Relaxed structures from a DFT study of an adlayer of CN on Ru(10-11)

They can include metastable forms and reference structures, such as a clean host or a free molecule. Learned potentials proposed many of the starting structures, and made any amorphous part.

A slab (CNRu56), relaxed in rev-vdW-DF2 with the first 28 atoms held:
58
Lattice="9.7555 0 0 -4.8777 9.4871 0 0 0 22.5" pbc="T T F"
Ru 3.493 0 6
Ru 8.371 1.355 6
Ru 3.493 2.711 6
Ru -1.385 4.066 6
Ru 3.493 5.421 6
Ru -1.385 6.777 6
Ru 3.493 8.132 6
Ru 0.866 0 6.343
Ru 5.743 1.355 6.343
Ru 0.866 2.711 6.343
Ru 5.744 4.066 6.343
Ru 0.866 5.421 6.343
Ru 5.744 6.777 6.343
Ru 0.866 8.132 6.343
Ru 7.241 0 8.058
Ru 2.363 1.355 8.058
Ru 7.241 2.711 8.058
Ru 2.363 4.066 8.058
Ru -2.515 5.421 8.058
Ru 2.363 6.777 8.058
Ru -2.515 8.132 8.058
Ru 4.614 0 8.401
Ru -0.264 1.355 8.401
Ru 4.614 2.711 8.401
Ru -0.264 4.066 8.401
Ru 4.614 5.421 8.401
Ru -0.264 6.777 8.401
Ru 4.614 8.132 8.401
Ru 6.111 4.078 10.131
Ru 1.22 5.425 10.148
Ru 1.239 8.133 10.13
Ru 1.235 0.004 10.16
Ru 6.101 1.361 10.161
Ru 1.236 2.718 10.163
Ru 6.1 6.785 10.151
Ru 8.356 -0.001 10.469
Ru 3.463 1.358 10.469
Ru -1.398 2.724 10.47
Ru 3.485 4.059 10.501
Ru -1.406 5.439 10.479
Ru 3.474 6.769 10.48
Ru -1.392 8.148 10.499
Ru 0.103 1.361 12.126
Ru 0.118 4.074 12.134
Ru 5.014 5.438 12.145
Ru 0.139 6.776 12.144
Ru 5.001 8.135 12.134
Ru 5.053 0.018 12.202
Ru 5.051 2.704 12.203
Ru 7.287 1.361 12.428
Ru 7.224 4.081 12.43
Ru 2.336 5.433 12.42
Ru -2.539 6.772 12.427
Ru 2.35 8.131 12.431
Ru 2.31 2.818 12.517
Ru -2.568 9.398 12.51
C 3.978 1.351 13.32
N 2.836 1.363 13.911

A slab (CNRu56), relaxed in rev-vdW-DF2 with the first 28 atoms held:
58
Lattice="9.7555 0 0 -4.8777 9.4871 0 0 0 22.5" pbc="T T F"
Ru 3.493 0 6
Ru 8.371 1.355 6
Ru 3.493 2.711 6
Ru -1.385 4.066 6
Ru 3.493 5.421 6
Ru -1.385 6.777 6
Ru 3.493 8.132 6
Ru 0.866 0 6.343
Ru 5.743 1.355 6.343
Ru 0.866 2.711 6.343
Ru 5.744 4.066 6.343
Ru 0.866 5.421 6.343
Ru 5.744 6.777 6.343
Ru 0.866 8.132 6.343
Ru 7.241 0 8.058
Ru 2.363 1.355 8.058
Ru 7.241 2.711 8.058
Ru 2.363 4.066 8.058
Ru -2.515 5.421 8.058
Ru 2.363 6.777 8.058
Ru -2.515 8.132 8.058
Ru 4.614 0 8.401
Ru -0.264 1.355 8.401
Ru 4.614 2.711 8.401
Ru -0.264 4.066 8.401
Ru 4.614 5.421 8.401
Ru -0.264 6.777 8.401
Ru 4.614 8.132 8.401
Ru 1.233 0.01 10.129
Ru 6.107 4.069 10.143
Ru 1.218 5.428 10.117
Ru 1.23 8.128 10.143
Ru 6.098 1.359 10.152
Ru 1.224 2.724 10.152
Ru 6.104 6.785 10.169
Ru 3.474 1.369 10.479
Ru 8.347 2.712 10.48
Ru 3.478 4.075 10.496
Ru -1.405 5.425 10.475
Ru 3.469 6.773 10.477
Ru -1.403 8.14 10.479
Ru 3.476 9.481 10.491
Ru 5.003 0.001 12.144
Ru 0.13 1.368 12.133
Ru 5.017 2.696 12.141
Ru 0.147 4.078 12.139
Ru 0.146 6.779 12.129
Ru 5.039 5.404 12.226
Ru 5.024 8.159 12.202
Ru 2.338 0.009 12.425
Ru 7.217 1.376 12.424
Ru 2.339 2.688 12.424
Ru 7.236 4.067 12.424
Ru -2.474 6.783 12.439
Ru 2.312 5.367 12.526
Ru 2.347 8.227 12.493
C 3.754 7.014 13.36
N 3.816 5.841 13.887

A slab (CNRu56), relaxed in rev-vdW-DF2 with the first 28 atoms held:
58
Lattice="9.7555 0 0 -4.8777 9.4871 0 0 0 22.5" pbc="T T F"
Ru 3.493 0 6
Ru 8.371 1.355 6
Ru 3.493 2.711 6
Ru -1.385 4.066 6
Ru 3.493 5.421 6
Ru -1.385 6.777 6
Ru 3.493 8.132 6
Ru 0.866 0 6.343
Ru 5.743 1.355 6.343
Ru 0.866 2.711 6.343
Ru 5.744 4.066 6.343
Ru 0.866 5.421 6.343
Ru 5.744 6.777 6.343
Ru 0.866 8.132 6.343
Ru 7.241 0 8.058
Ru 2.363 1.355 8.058
Ru 7.241 2.711 8.058
Ru 2.363 4.066 8.058
Ru -2.515 5.421 8.058
Ru 2.363 6.777 8.058
Ru -2.515 8.132 8.058
Ru 4.614 0 8.401
Ru -0.264 1.355 8.401
Ru 4.614 2.711 8.401
Ru -0.264 4.066 8.401
Ru 4.614 5.421 8.401
Ru -0.264 6.777 8.401
Ru 4.614 8.132 8.401
Ru 6.106 1.363 10.144
Ru 1.214 2.718 10.132
Ru 1.215 5.424 10.133
Ru 6.102 6.785 10.146
Ru 1.213 0.01 10.152
Ru 6.112 4.072 10.158
Ru 1.21 8.136 10.151
Ru 3.474 1.376 10.49
Ru 8.347 2.713 10.482
Ru 3.465 4.072 10.47
Ru -1.41 5.429 10.483
Ru 3.474 6.767 10.493
Ru -1.409 8.144 10.483
Ru 3.468 9.485 10.484
Ru 5.009 0.012 12.134
Ru 0.121 1.358 12.147
Ru 0.114 4.071 12.14
Ru 0.116 6.787 12.147
Ru 5.007 8.135 12.136
Ru 5.034 2.711 12.194
Ru 5.033 5.435 12.195
Ru 2.334 0.008 12.424
Ru 7.245 1.336 12.432
Ru -2.511 6.807 12.433
Ru 2.332 8.129 12.422
Ru 2.325 2.684 12.48
Ru 7.29 4.071 12.452
Ru 2.324 5.457 12.474
C 3.608 4.061 13.365
N 4.781 4.079 13.876

A slab (C2N2Ru56), relaxed in rev-vdW-DF2 with the first 28 atoms held:
60
Lattice="9.7555 0 0 -4.8777 9.4871 0 0 0 22.5" pbc="T T F"
Ru 3.493 0 6
Ru 8.371 1.355 6
Ru 3.493 2.711 6
Ru -1.385 4.066 6
Ru 3.493 5.421 6
Ru -1.385 6.777 6
Ru 3.493 8.132 6
Ru 0.866 0 6.343
Ru 5.743 1.355 6.343
Ru 0.866 2.711 6.343
Ru 5.744 4.066 6.343
Ru 0.866 5.421 6.343
Ru 5.744 6.777 6.343
Ru 0.866 8.132 6.343
Ru 7.241 0 8.058
Ru 2.363 1.355 8.058
Ru 7.241 2.711 8.058
Ru 2.363 4.066 8.058
Ru -2.515 5.421 8.058
Ru 2.363 6.777 8.058
Ru -2.515 8.132 8.058
Ru 4.614 0 8.401
Ru -0.264 1.355 8.401
Ru 4.614 2.711 8.401
Ru -0.264 4.066 8.401
Ru 4.614 5.421 8.401
Ru -0.264 6.777 8.401
Ru 4.614 8.132 8.401
Ru 1.241 0.007 10.135
Ru 6.122 4.071 10.108
Ru 1.245 8.132 10.135
Ru 6.095 1.358 10.155
Ru 1.232 2.721 10.157
Ru 1.23 5.418 10.152
Ru 6.097 6.783 10.158
Ru 3.46 1.365 10.463
Ru 8.356 2.711 10.464
Ru 3.496 4.072 10.51
Ru -1.401 5.432 10.465
Ru 3.459 6.773 10.462
Ru -1.391 8.155 10.48
Ru 3.487 9.474 10.482
Ru 0.105 1.372 12.127
Ru 0.107 4.069 12.129
Ru 0.108 6.774 12.127
Ru 5.028 0.018 12.188
Ru 5.053 2.699 12.201
Ru 5.054 5.447 12.199
Ru 5.03 8.123 12.19
Ru 7.279 1.36 12.414
Ru 7.236 4.073 12.427
Ru -2.474 6.777 12.42
Ru 2.312 2.797 12.507
Ru 2.311 5.347 12.496
Ru 2.322 8.223 12.507
Ru -2.557 9.412 12.503
C 3.976 1.368 13.333
C 3.972 6.759 13.331
N 2.838 1.361 13.93
N 2.834 6.784 13.928

A slab (C2N2Ru56), relaxed in rev-vdW-DF2 with the first 28 atoms held:
60
Lattice="9.7555 0 0 -4.8777 9.4871 0 0 0 22.5" pbc="T T F"
Ru 3.493 0 6
Ru 8.371 1.355 6
Ru 3.493 2.711 6
Ru -1.385 4.066 6
Ru 3.493 5.421 6
Ru -1.385 6.777 6
Ru 3.493 8.132 6
Ru 0.866 0 6.343
Ru 5.743 1.355 6.343
Ru 0.866 2.711 6.343
Ru 5.744 4.066 6.343
Ru 0.866 5.421 6.343
Ru 5.744 6.777 6.343
Ru 0.866 8.132 6.343
Ru 7.241 0 8.058
Ru 2.363 1.355 8.058
Ru 7.241 2.711 8.058
Ru 2.363 4.066 8.058
Ru -2.515 5.421 8.058
Ru 2.363 6.777 8.058
Ru -2.515 8.132 8.058
Ru 4.614 0 8.401
Ru -0.264 1.355 8.401
Ru 4.614 2.711 8.401
Ru -0.264 4.066 8.401
Ru 4.614 5.421 8.401
Ru -0.264 6.777 8.401
Ru 4.614 8.132 8.401
Ru 1.233 0.017 10.118
Ru 1.213 2.723 10.113
Ru 6.104 4.071 10.141
Ru 1.212 5.42 10.114
Ru 1.235 8.126 10.118
Ru 6.099 1.351 10.164
Ru 6.1 6.792 10.168
Ru 3.465 1.37 10.471
Ru 8.34 2.717 10.469
Ru 3.479 4.07 10.507
Ru -1.415 5.425 10.468
Ru 3.467 6.768 10.471
Ru -1.405 8.153 10.484
Ru 3.471 9.474 10.484
Ru 0.151 1.365 12.117
Ru 0.156 4.071 12.133
Ru 0.151 6.774 12.117
Ru 5.043 2.72 12.208
Ru 5.045 5.421 12.213
Ru 5.009 8.164 12.194
Ru 0.133 9.469 12.196
Ru 7.277 1.373 12.43
Ru 7.251 4.069 12.421
Ru -2.478 6.767 12.435
Ru 2.302 2.741 12.517
Ru 2.302 5.398 12.515
Ru 2.347 8.223 12.487
Ru -2.529 9.408 12.489
C 3.756 1.135 13.375
C 3.764 7.008 13.368
N 3.827 2.318 13.877
N 3.822 5.825 13.873

A slab (C2N2Ru56), relaxed in rev-vdW-DF2 with the first 28 atoms held:
60
Lattice="9.7555 0 0 -4.8777 9.4871 0 0 0 22.5" pbc="T T F"
Ru 3.493 0 6
Ru 8.371 1.355 6
Ru 3.493 2.711 6
Ru -1.385 4.066 6
Ru 3.493 5.421 6
Ru -1.385 6.777 6
Ru 3.493 8.132 6
Ru 0.866 0 6.343
Ru 5.743 1.355 6.343
Ru 0.866 2.711 6.343
Ru 5.744 4.066 6.343
Ru 0.866 5.421 6.343
Ru 5.744 6.777 6.343
Ru 0.866 8.132 6.343
Ru 7.241 0 8.058
Ru 2.363 1.355 8.058
Ru 7.241 2.711 8.058
Ru 2.363 4.066 8.058
Ru -2.515 5.421 8.058
Ru 2.363 6.777 8.058
Ru -2.515 8.132 8.058
Ru 4.614 0 8.401
Ru -0.264 1.355 8.401
Ru 4.614 2.711 8.401
Ru -0.264 4.066 8.401
Ru 4.614 5.421 8.401
Ru -0.264 6.777 8.401
Ru 4.614 8.132 8.401
Ru 1.24 2.709 10.145
Ru 6.099 4.075 10.094
Ru 6.103 6.774 10.136
Ru 1.247 8.137 10.107
Ru 6.101 1.365 10.159
Ru 1.22 5.426 10.162
Ru -3.648 9.482 10.156
Ru 8.358 0.007 10.463
Ru 3.457 1.355 10.461
Ru -1.393 2.731 10.482
Ru 3.481 4.058 10.487
Ru -1.413 5.425 10.47
Ru 3.473 6.774 10.472
Ru -1.393 8.14 10.501
Ru 0.111 1.336 12.124
Ru 5.029 5.432 12.128
Ru 4.997 8.127 12.134
Ru 5.048 0.025 12.192
Ru 5.06 2.714 12.185
Ru 0.142 4.051 12.207
Ru 0.15 6.799 12.198
Ru 7.283 1.337 12.419
Ru 2.396 5.433 12.427
Ru 2.35 8.134 12.423
Ru 2.328 2.811 12.502
Ru 7.21 4.035 12.526
Ru -2.535 6.848 12.488
Ru -2.566 9.425 12.502
C 3.986 1.35 13.325
C -1.107 5.657 13.368
N 2.851 1.38 13.922
N -1.042 4.49 13.903

A slab (C2N2Ru56), relaxed in rev-vdW-DF2 with the first 28 atoms held:
60
Lattice="9.7555 0 0 -4.8777 9.4871 0 0 0 22.5" pbc="T T F"
Ru 3.493 0 6
Ru 8.371 1.355 6
Ru 3.493 2.711 6
Ru -1.385 4.066 6
Ru 3.493 5.421 6
Ru -1.385 6.777 6
Ru 3.493 8.132 6
Ru 0.866 0 6.343
Ru 5.743 1.355 6.343
Ru 0.866 2.711 6.343
Ru 5.744 4.066 6.343
Ru 0.866 5.421 6.343
Ru 5.744 6.777 6.343
Ru 0.866 8.132 6.343
Ru 7.241 0 8.058
Ru 2.363 1.355 8.058
Ru 7.241 2.711 8.058
Ru 2.363 4.066 8.058
Ru -2.515 5.421 8.058
Ru 2.363 6.777 8.058
Ru -2.515 8.132 8.058
Ru 4.614 0 8.401
Ru -0.264 1.355 8.401
Ru 4.614 2.711 8.401
Ru -0.264 4.066 8.401
Ru 4.614 5.421 8.401
Ru -0.264 6.777 8.401
Ru 4.614 8.132 8.401
Ru 6.113 1.362 10.121
Ru 1.214 2.711 10.112
Ru 1.236 5.412 10.117
Ru 6.118 6.78 10.133
Ru 1.231 0.015 10.159
Ru 6.101 4.077 10.163
Ru 1.218 8.132 10.156
Ru 8.35 0.009 10.464
Ru 3.488 1.353 10.506
Ru 8.345 2.722 10.469
Ru 3.464 4.058 10.469
Ru -1.399 5.444 10.49
Ru 3.477 6.762 10.476
Ru -1.42 8.142 10.464
Ru 0.132 1.371 12.133
Ru 0.151 4.067 12.126
Ru 4.98 8.143 12.115
Ru 5.037 2.693 12.219
Ru 5.011 5.444 12.191
Ru 0.149 6.788 12.194
Ru 0.182 9.463 12.193
Ru 7.241 1.363 12.422
Ru 7.276 4.058 12.432
Ru 2.4 8.144 12.418
Ru 2.309 0.073 12.507
Ru 2.302 2.672 12.514
Ru 2.356 5.5 12.488
Ru -2.571 6.682 12.507
C -0.897 8.153 13.334
C 3.758 4.284 13.36
N 3.825 3.112 13.885
N -2.043 8.117 13.916

A slab (C3N3Ru56), relaxed in rev-vdW-DF2 with the first 28 atoms held:
62
Lattice="9.7555 0 0 -4.8777 9.4871 0 0 0 22.5" pbc="T T F"
Ru 3.493 0 6
Ru 8.371 1.355 6
Ru 3.493 2.711 6
Ru -1.385 4.066 6
Ru 3.493 5.421 6
Ru -1.385 6.777 6
Ru 3.493 8.132 6
Ru 0.866 0 6.343
Ru 5.743 1.355 6.343
Ru 0.866 2.711 6.343
Ru 5.744 4.066 6.343
Ru 0.866 5.421 6.343
Ru 5.744 6.777 6.343
Ru 0.866 8.132 6.343
Ru 7.241 0 8.058
Ru 2.363 1.355 8.058
Ru 7.241 2.711 8.058
Ru 2.363 4.066 8.058
Ru -2.515 5.421 8.058
Ru 2.363 6.777 8.058
Ru -2.515 8.132 8.058
Ru 4.614 0 8.401
Ru -0.264 1.355 8.401
Ru 4.614 2.711 8.401
Ru -0.264 4.066 8.401
Ru 4.614 5.421 8.401
Ru -0.264 6.777 8.401
Ru 4.614 8.132 8.401
Ru 1.244 0.001 10.13
Ru 6.128 1.351 10.106
Ru 1.251 5.433 10.106
Ru 6.117 6.782 10.127
Ru 1.224 2.706 10.165
Ru 6.106 4.075 10.169
Ru 1.214 8.135 10.155
Ru 8.363 0.006 10.477
Ru 3.501 1.36 10.486
Ru 8.338 2.711 10.452
Ru 3.463 4.069 10.452
Ru -1.375 5.429 10.486
Ru 3.487 6.78 10.476
Ru -1.417 8.132 10.457
Ru 4.991 8.139 12.126
Ru 0.137 1.363 12.179
Ru 5.013 2.735 12.171
Ru 0.136 4.053 12.172
Ru 5.013 5.421 12.179
Ru 0.16 6.803 12.186
Ru 0.163 9.472 12.185
Ru 2.403 8.13 12.41
Ru 2.329 0.076 12.499
Ru 7.199 1.297 12.494
Ru 2.361 2.625 12.495
Ru 7.241 4.161 12.508
Ru 2.321 5.489 12.496
Ru -2.551 6.711 12.492
C -0.923 8.132 13.328
C -0.865 2.72 13.354
C 4.009 4.058 13.352
N 7.743 2.731 13.93
N 2.862 4.052 13.93
N -2.048 8.137 13.948

A slab (C3N3Ru56), relaxed in rev-vdW-DF2 with the first 28 atoms held:
62
Lattice="9.7555 0 0 -4.8777 9.4871 0 0 0 22.5" pbc="T T F"
Ru 3.493 0 6
Ru 8.371 1.355 6
Ru 3.493 2.711 6
Ru -1.385 4.066 6
Ru 3.493 5.421 6
Ru -1.385 6.777 6
Ru 3.493 8.132 6
Ru 0.866 0 6.343
Ru 5.743 1.355 6.343
Ru 0.866 2.711 6.343
Ru 5.744 4.066 6.343
Ru 0.866 5.421 6.343
Ru 5.744 6.777 6.343
Ru 0.866 8.132 6.343
Ru 7.241 0 8.058
Ru 2.363 1.355 8.058
Ru 7.241 2.711 8.058
Ru 2.363 4.066 8.058
Ru -2.515 5.421 8.058
Ru 2.363 6.777 8.058
Ru -2.515 8.132 8.058
Ru 4.614 0 8.401
Ru -0.264 1.355 8.401
Ru 4.614 2.711 8.401
Ru -0.264 4.066 8.401
Ru 4.614 5.421 8.401
Ru -0.264 6.777 8.401
Ru 4.614 8.132 8.401
Ru 1.222 0.018 10.124
Ru 1.223 2.711 10.088
Ru 6.121 4.066 10.122
Ru 1.231 8.142 10.079
Ru 6.096 1.356 10.161
Ru 1.219 5.431 10.152
Ru 6.105 6.788 10.178
Ru 8.352 0.001 10.485
Ru 3.458 1.358 10.462
Ru -1.399 2.722 10.479
Ru 3.484 4.072 10.488
Ru -1.426 5.42 10.453
Ru 3.472 6.787 10.462
Ru -1.395 8.139 10.487
Ru 0.16 1.38 12.122
Ru 5.02 2.731 12.194
Ru 0.178 4.068 12.179
Ru 5.005 5.429 12.167
Ru 0.184 6.767 12.173
Ru 5.008 8.168 12.192
Ru 0.157 9.471 12.181
Ru 7.267 1.374 12.418
Ru 2.326 2.736 12.531
Ru 7.208 3.992 12.488
Ru 2.395 5.359 12.479
Ru -2.513 6.87 12.516
Ru 2.332 8.206 12.52
Ru -2.519 9.425 12.472
C -0.859 5.421 13.324
C 3.773 1.125 13.369
C 3.791 6.546 13.386
N 3.845 2.294 13.895
N -2 5.421 13.914
N 3.827 7.719 13.903

A slab (C3N3Ru56), relaxed in rev-vdW-DF2 with the first 28 atoms held:
62
Lattice="9.7555 0 0 -4.8777 9.4871 0 0 0 22.5" pbc="T T F"
Ru 3.493 0 6
Ru 8.371 1.355 6
Ru 3.493 2.711 6
Ru -1.385 4.066 6
Ru 3.493 5.421 6
Ru -1.385 6.777 6
Ru 3.493 8.132 6
Ru 0.866 0 6.343
Ru 5.743 1.355 6.343
Ru 0.866 2.711 6.343
Ru 5.744 4.066 6.343
Ru 0.866 5.421 6.343
Ru 5.744 6.777 6.343
Ru 0.866 8.132 6.343
Ru 7.241 0 8.058
Ru 2.363 1.355 8.058
Ru 7.241 2.711 8.058
Ru 2.363 4.066 8.058
Ru -2.515 5.421 8.058
Ru 2.363 6.777 8.058
Ru -2.515 8.132 8.058
Ru 4.614 0 8.401
Ru -0.264 1.355 8.401
Ru 4.614 2.711 8.401
Ru -0.264 4.066 8.401
Ru 4.614 5.421 8.401
Ru -0.264 6.777 8.401
Ru 4.614 8.132 8.401
Ru 1.24 0.004 10.128
Ru 1.237 2.712 10.141
Ru 6.109 4.065 10.076
Ru 1.254 8.142 10.109
Ru 6.092 1.36 10.156
Ru 1.222 5.419 10.168
Ru 6.098 6.772 10.151
Ru 3.456 1.358 10.455
Ru -1.394 2.717 10.476
Ru 3.494 4.071 10.488
Ru -1.413 5.417 10.462
Ru 3.459 6.775 10.457
Ru -1.388 8.141 10.484
Ru 3.488 9.484 10.473
Ru 0.114 1.345 12.122
Ru 5.028 0.023 12.182
Ru 5.064 2.706 12.183
Ru 0.123 4.04 12.193
Ru 5.061 5.437 12.178
Ru 0.128 6.8 12.176
Ru 5.027 8.125 12.181
Ru 7.275 1.338 12.406
Ru 2.333 2.793 12.493
Ru 7.217 4.025 12.519
Ru 2.361 5.33 12.5
Ru -2.486 6.861 12.482
Ru 2.328 8.209 12.493
Ru -2.555 9.435 12.497
C 3.97 1.364 13.328
C 3.995 6.766 13.329
C -1.079 5.662 13.373
N 2.845 1.379 13.945
N -1.037 4.493 13.904
N 2.858 6.762 13.926

A slab (C3N3Ru56), relaxed in rev-vdW-DF2 with the first 28 atoms held:
62
Lattice="9.7555 0 0 -4.8777 9.4871 0 0 0 22.5" pbc="T T F"
Ru 3.493 0 6
Ru 8.371 1.355 6
Ru 3.493 2.711 6
Ru -1.385 4.066 6
Ru 3.493 5.421 6
Ru -1.385 6.777 6
Ru 3.493 8.132 6
Ru 0.866 0 6.343
Ru 5.743 1.355 6.343
Ru 0.866 2.711 6.343
Ru 5.744 4.066 6.343
Ru 0.866 5.421 6.343
Ru 5.744 6.777 6.343
Ru 0.866 8.132 6.343
Ru 7.241 0 8.058
Ru 2.363 1.355 8.058
Ru 7.241 2.711 8.058
Ru 2.363 4.066 8.058
Ru -2.515 5.421 8.058
Ru 2.363 6.777 8.058
Ru -2.515 8.132 8.058
Ru 4.614 0 8.401
Ru -0.264 1.355 8.401
Ru 4.614 2.711 8.401
Ru -0.264 4.066 8.401
Ru 4.614 5.421 8.401
Ru -0.264 6.777 8.401
Ru 4.614 8.132 8.401
Ru 1.227 0.014 10.113
Ru 1.222 2.712 10.086
Ru 6.111 4.067 10.148
Ru 1.208 5.422 10.128
Ru 1.239 8.133 10.097
Ru 6.096 1.353 10.159
Ru 6.106 6.798 10.178
Ru 3.466 1.361 10.467
Ru 8.347 2.728 10.478
Ru 3.485 4.065 10.494
Ru -1.428 5.423 10.458
Ru 3.469 6.778 10.458
Ru -1.395 8.138 10.494
Ru 3.471 9.485 10.475
Ru 0.161 1.362 12.114
Ru 5.041 2.715 12.196
Ru 0.21 4.075 12.174
Ru 4.994 5.426 12.16
Ru 0.192 6.761 12.176
Ru 5.003 8.173 12.186
Ru 0.141 9.475 12.193
Ru 7.278 1.357 12.424
Ru 2.328 2.718 12.52
Ru 7.224 3.982 12.492
Ru 2.386 5.372 12.522
Ru -2.513 6.86 12.513
Ru 2.352 8.209 12.48
Ru -2.53 9.426 12.481
C -0.849 5.419 13.323
C 3.777 1.131 13.382
C 3.783 7.008 13.385
N 3.846 2.311 13.889
N -1.995 5.415 13.904
N 3.878 5.838 13.906

A slab (C4N4Ru56), relaxed in rev-vdW-DF2 with the first 28 atoms held:
64
Lattice="9.7555 0 0 -4.8777 9.4871 0 0 0 22.5" pbc="T T F"
Ru 3.493 0 6
Ru 8.371 1.355 6
Ru 3.493 2.711 6
Ru -1.385 4.066 6
Ru 3.493 5.421 6
Ru -1.385 6.777 6
Ru 3.493 8.132 6
Ru 0.866 0 6.343
Ru 5.743 1.355 6.343
Ru 0.866 2.711 6.343
Ru 5.744 4.066 6.343
Ru 0.866 5.421 6.343
Ru 5.744 6.777 6.343
Ru 0.866 8.132 6.343
Ru 7.241 0 8.058
Ru 2.363 1.355 8.058
Ru 7.241 2.711 8.058
Ru 2.363 4.066 8.058
Ru -2.515 5.421 8.058
Ru 2.363 6.777 8.058
Ru -2.515 8.132 8.058
Ru 4.614 0 8.401
Ru -0.264 1.355 8.401
Ru 4.614 2.711 8.401
Ru -0.264 4.066 8.401
Ru 4.614 5.421 8.401
Ru -0.264 6.777 8.401
Ru 4.614 8.132 8.401
Ru 1.256 0.019 10.096
Ru 6.128 1.343 10.093
Ru 6.121 4.074 10.146
Ru 1.252 5.426 10.109
Ru 6.116 6.774 10.141
Ru 1.226 2.708 10.161
Ru 1.227 8.139 10.163
Ru 8.34 2.703 10.444
Ru -1.414 8.137 10.444
Ru 3.508 1.374 10.477
Ru 3.469 4.081 10.471
Ru -1.377 5.426 10.463
Ru 3.47 6.768 10.473
Ru 3.508 9.479 10.475
Ru 0.145 1.375 12.177
Ru 5.03 2.723 12.159
Ru 0.14 4.051 12.159
Ru 0.138 6.801 12.159
Ru 5.03 8.132 12.16
Ru 0.145 9.477 12.175
Ru 4.976 5.425 12.28
Ru 2.325 0.057 12.484
Ru 7.203 1.304 12.48
Ru 2.373 2.605 12.492
Ru 7.252 4.165 12.499
Ru -2.506 6.684 12.491
Ru 2.377 8.241 12.499
Ru 2.263 5.42 12.587
C -0.901 2.716 13.337
C -0.901 8.13 13.336
C 4.065 3.959 13.419
C 4.066 6.891 13.418
N 7.724 2.726 13.944
N -2.031 8.119 13.944
N 2.908 3.927 13.969
N 2.907 6.916 13.966

A slab (C4N4Ru56), relaxed in rev-vdW-DF2 with the first 28 atoms held:
64
Lattice="9.7555 0 0 -4.8777 9.4871 0 0 0 22.5" pbc="T T F"
Ru 3.493 0 6
Ru 8.371 1.355 6
Ru 3.493 2.711 6
Ru -1.385 4.066 6
Ru 3.493 5.421 6
Ru -1.385 6.777 6
Ru 3.493 8.132 6
Ru 0.866 0 6.343
Ru 5.743 1.355 6.343
Ru 0.866 2.711 6.343
Ru 5.744 4.066 6.343
Ru 0.866 5.421 6.343
Ru 5.744 6.777 6.343
Ru 0.866 8.132 6.343
Ru 7.241 0 8.058
Ru 2.363 1.355 8.058
Ru 7.241 2.711 8.058
Ru 2.363 4.066 8.058
Ru -2.515 5.421 8.058
Ru 2.363 6.777 8.058
Ru -2.515 8.132 8.058
Ru 4.614 0 8.401
Ru -0.264 1.355 8.401
Ru 4.614 2.711 8.401
Ru -0.264 4.066 8.401
Ru 4.614 5.421 8.401
Ru -0.264 6.777 8.401
Ru 4.614 8.132 8.401
Ru 6.113 1.36 10.094
Ru 1.234 2.7 10.062
Ru 1.226 5.419 10.129
Ru 6.123 6.782 10.12
Ru 1.216 8.135 10.106
Ru 1.227 0.017 10.167
Ru 6.102 4.071 10.165
Ru 8.339 0.005 10.45
Ru 3.491 1.347 10.486
Ru -1.394 2.727 10.473
Ru 3.468 4.054 10.456
Ru -1.424 5.443 10.476
Ru 3.478 6.773 10.469
Ru -1.415 8.127 10.48
Ru 4.996 8.12 12.148
Ru 0.149 1.391 12.173
Ru 5.024 2.686 12.199
Ru 0.195 4.067 12.157
Ru 5.008 5.428 12.159
Ru 0.21 9.471 12.164
Ru 0.157 6.787 12.274
Ru 2.371 0.091 12.501
Ru 7.243 1.415 12.461
Ru 2.338 2.657 12.499
Ru 7.253 3.964 12.503
Ru 2.399 5.487 12.478
Ru 2.395 8.078 12.535
Ru -2.596 6.758 12.582
C 8.669 0.226 13.366
C 3.797 4.297 13.37
C -0.788 5.318 13.395
C -0.799 8.249 13.401
N 3.838 3.122 13.889
N -1.962 8.25 13.943
N 3.904 8.554 13.905
N -1.936 5.289 13.963

A slab (C4N4Ru56), relaxed in rev-vdW-DF2 with the first 28 atoms held:
64
Lattice="9.7555 0 0 -4.8777 9.4871 0 0 0 22.5" pbc="T T F"
Ru 3.493 0 6
Ru 8.371 1.355 6
Ru 3.493 2.711 6
Ru -1.385 4.066 6
Ru 3.493 5.421 6
Ru -1.385 6.777 6
Ru 3.493 8.132 6
Ru 0.866 0 6.343
Ru 5.743 1.355 6.343
Ru 0.866 2.711 6.343
Ru 5.744 4.066 6.343
Ru 0.866 5.421 6.343
Ru 5.744 6.777 6.343
Ru 0.866 8.132 6.343
Ru 7.241 0 8.058
Ru 2.363 1.355 8.058
Ru 7.241 2.711 8.058
Ru 2.363 4.066 8.058
Ru -2.515 5.421 8.058
Ru 2.363 6.777 8.058
Ru -2.515 8.132 8.058
Ru 4.614 0 8.401
Ru -0.264 1.355 8.401
Ru 4.614 2.711 8.401
Ru -0.264 4.066 8.401
Ru 4.614 5.421 8.401
Ru -0.264 6.777 8.401
Ru 4.614 8.132 8.401
Ru 1.249 2.729 10.104
Ru 6.111 4.059 10.06
Ru 6.108 6.772 10.124
Ru 1.255 8.133 10.102
Ru -3.64 9.484 10.145
Ru 6.103 1.365 10.163
Ru 1.225 5.426 10.163
Ru 3.458 1.361 10.444
Ru -1.376 2.703 10.479
Ru 3.495 4.083 10.478
Ru -1.411 5.41 10.455
Ru 3.465 6.791 10.477
Ru -1.392 8.135 10.463
Ru 3.468 9.477 10.475
Ru 5.014 0.023 12.155
Ru 0.155 1.344 12.154
Ru 5.054 2.714 12.171
Ru 0.136 4.047 12.196
Ru 5.074 5.426 12.162
Ru 0.127 6.8 12.165
Ru 4.993 8.13 12.279
Ru 7.252 1.444 12.499
Ru 2.332 2.774 12.481
Ru 7.217 4.033 12.503
Ru 2.374 5.309 12.498
Ru -2.486 6.865 12.479
Ru -2.505 9.411 12.499
Ru 2.265 8.127 12.586
C 4.002 1.36 13.335
C 8.959 0.116 13.423
C -1.088 5.663 13.361
C 4.056 6.669 13.397
N 2.869 1.365 13.936
N -1.034 4.491 13.888
N 7.793 0.124 13.959
N 2.91 6.634 13.969
